Relaxed structures: Fm-3m Pb(100) on I41md NbAs(001)

1 cell of Pb(100) on 1 of NbAs(001), with [01-1] along [010]; the film is strained by −1.6% and −1.6% in the plane and +3.0% along its normal. The learned potential PET-MAD placed the film on the substrate, for up to three pairs of terminations. DFT then relaxed up to 6 Å on each side of the interface, with the rest of the substrate held and the rest of the film rigid, and the same atoms of each slab alone.

The interface (As4Nb4Pb5), relaxed in r2SCAN+rVV10:
13
Lattice="3.4535 0 0 0 3.4535 0 0 0 35.84" pbc="T T F"
As 1.724 1.72 6.746
Nb 0 3.447 7.67
As 0.001 1.72 9.669
Nb 1.728 3.448 10.642
As 3.452 3.438 12.6
Nb 1.724 1.709 13.578
As 1.721 3.436 15.533
Nb 3.445 1.706 16.494
Pb 1.669 3.44 18.66
Pb 3.328 0.5 21.47
Pb 1.596 2.229 23.956
Pb 3.316 0.496 26.594
Pb 1.593 2.224 29.034

The strained slab of Fm-3m Pb(100) alone (Pb5), relaxed in r2SCAN+rVV10:
5
Lattice="3.4535 0 0 0 3.4535 0 0 0 24" pbc="T T F"
Pb 1.548 2.184 6.964
Pb 3.274 0.457 9.31
Pb 1.55 2.186 11.993
Pb 3.27 0.453 14.63
Pb 1.547 2.181 17.071
